Relaxed crystal structures

Au3Ge5P6 (I-43m), relaxed in r2SCAN+rVV10:
{"group": "I-43m", "cell": {"a": 10.258}, "sites": [["Au", "12e", 0.2001, 0, 0], ["Ge", "12d", 0.25, 0.5, 0], ["Ge", "8c", 0.2898, 0.2898, 0.2898], ["P", "24g", 0.1278, 0.1278, 0.3582]]}

Ag3Ge2Si3P6 (I-43m), relaxed in r2SCAN+rVV10:
{"group": "I-43m", "cell": {"a": 10.176}, "sites": [["Ag", "12e", 0.1978, 0, 0], ["Si", "12d", 0.25, 0.5, 0], ["Ge", "8c", 0.2906, 0.2906, 0.2906], ["P", "24g", 0.129, 0.129, 0.3674]]}

Ag3Sn3Ge2P6 (I-43m), relaxed in r2SCAN+rVV10:
{"group": "I-43m", "cell": {"a": 10.718}, "sites": [["Ag", "12e", 0.1877, 0, 0], ["Sn", "12d", 0.25, 0.5, 0], ["Ge", "8c", 0.2797, 0.2797, 0.2797], ["P", "24g", 0.1251, 0.1251, 0.3453]]}

Ag3Au3Ge10P12 (R3m), relaxed in r2SCAN+rVV10:
{"group": "R3m", "cell": {"a": 14.501, "c": 8.962}, "sites": [["Au", "9b", 0.0666, -0.0666, 0.132], ["Ag", "9b", -0.0662, 0.0662, 0.8737], ["Ge", "18c", -0.0006, 0.7486, 0.4909], ["Ge", "3a", 0, 0, 0.5714], ["Ge", "9b", 0.1921, -0.1921, 0.7983], ["P", "9b", 0.0769, -0.0769, 0.4044], ["P", "9b", 0.1609, -0.1609, 0.059], ["P", "18c", 0.7532, 0.7607, 0.7494]]}

Ag2AuGe5P6 (I-42m), relaxed in r2SCAN+rVV10:
{"group": "I-42m", "cell": {"a": 10.371, "c": 10.14}, "sites": [["Au", "4e", 0, 0, 0.201], ["Ag", "8f", 0.1943, 0, 0], ["Ge", "4d", 0, 0.5, 0.25], ["Ge", "8g", 0.2481, 0, 0.5], ["Ge", "8i", 0.2882, 0.2882, 0.2901], ["P", "8i", 0.1273, 0.1273, 0.357], ["P", "16j", 0.3608, 0.1294, 0.1276]]}

Cu3Ge5P6 (I-43m), relaxed in r2SCAN+rVV10:
{"group": "I-43m", "cell": {"a": 9.951}, "sites": [["Cu", "12e", 0.1861, 0, 0], ["Ge", "12d", 0.25, 0.5, 0], ["Ge", "8c", 0.2884, 0.2884, 0.2884], ["P", "24g", 0.1217, 0.1217, 0.3484]]}

CsGe7P15 (R3m), relaxed in r2SCAN+rVV10:
{"group": "R3m", "cell": {"a": 14.129, "c": 8.596}, "sites": [["Cs", "3a", 0, 0, 0.0095], ["Ge", "18c", 0.0013, 0.7501, 0.5004], ["Ge", "3a", 0, 0, 0.5596], ["P", "9b", 0.1794, -0.1794, 0.8202], ["P", "9b", 0.0794, -0.0794, 0.3845], ["P", "9b", 0.154, -0.154, 0.0752], ["P", "18c", 0.7676, 0.7708, 0.7723]]}

Ag3Au3Ge10P12 (R3m), relaxed in r2SCAN:
{"group": "R3m", "cell": {"a": 14.645, "c": 8.914}, "sites": [["Ag", "9b", 0.0651, -0.0651, 0.12], ["Au", "9b", -0.0649, 0.0649, 0.8504], ["Ge", "18c", 0.0009, 0.7513, 0.5012], ["Ge", "3a", 0, 0, 0.5727], ["Ge", "9b", 0.1922, -0.1922, 0.811], ["P", "9b", 0.0777, -0.0777, 0.4076], ["P", "9b", 0.1637, -0.1637, 0.0725], ["P", "18c", 0.7519, 0.7603, 0.7631]]}

Ag3Au3Ge10P12 (C2), relaxed in r2SCAN+rVV10:
{"group": "I2", "cell": {"a": 10.398, "b": 10.286, "c": 10.173, "beta": 89.68}, "sites": [["Au", "4c", -0.0098, 0, 0.2006], ["Au", "2a", 0, 0.1933, 0], ["Ag", "4c", 0.1941, -0.0076, 0.0058], ["Ag", "2a", 0, 0.7992, 0], ["Ge", "4c", 0.2508, 0.4892, -0.0004], ["Ge", "2b", 0, 0.2388, 0.5], ["Ge", "2b", 0, 0.743, 0.5], ["Ge", "4c", 0.5014, -0.0099, 0.2508], ["Ge", "4c", 0.2866, 0.2786, 0.2915], ["Ge", "4c", 0.2888, 0.7009, 0.7122], ["P", "4c", 0.1278, 0.1161, 0.3584], ["P", "4c", 0.8724, 0.8627, 0.356], ["P", "4c", 0.3621, 0.1199, 0.1299], ["P", "4c", 0.36, 0.8616, 0.8738], ["P", "4c", 0.1285, 0.3482, 0.128], ["P", "4c", 0.1285, 0.6298, 0.8742]]}

Ag3Au3Ge10P12 (R3m), relaxed in r2SCAN+rVV10:
{"group": "R3m", "cell": {"a": 14.7, "c": 8.902}, "sites": [["Ag", "9b", 0.0674, -0.0674, 0.12], ["Ge", "9b", -0.0878, 0.0878, 0.8832], ["Ge", "18c", -0.0054, 0.753, 0.4899], ["Ge", "3a", 0, 0, 0.5741], ["Au", "9b", 0.1948, -0.1948, 0.7892], ["P", "9b", 0.0744, -0.0744, 0.4063], ["P", "9b", 0.1648, -0.1648, 0.0509], ["P", "18c", 0.7456, 0.7497, 0.7507]]}
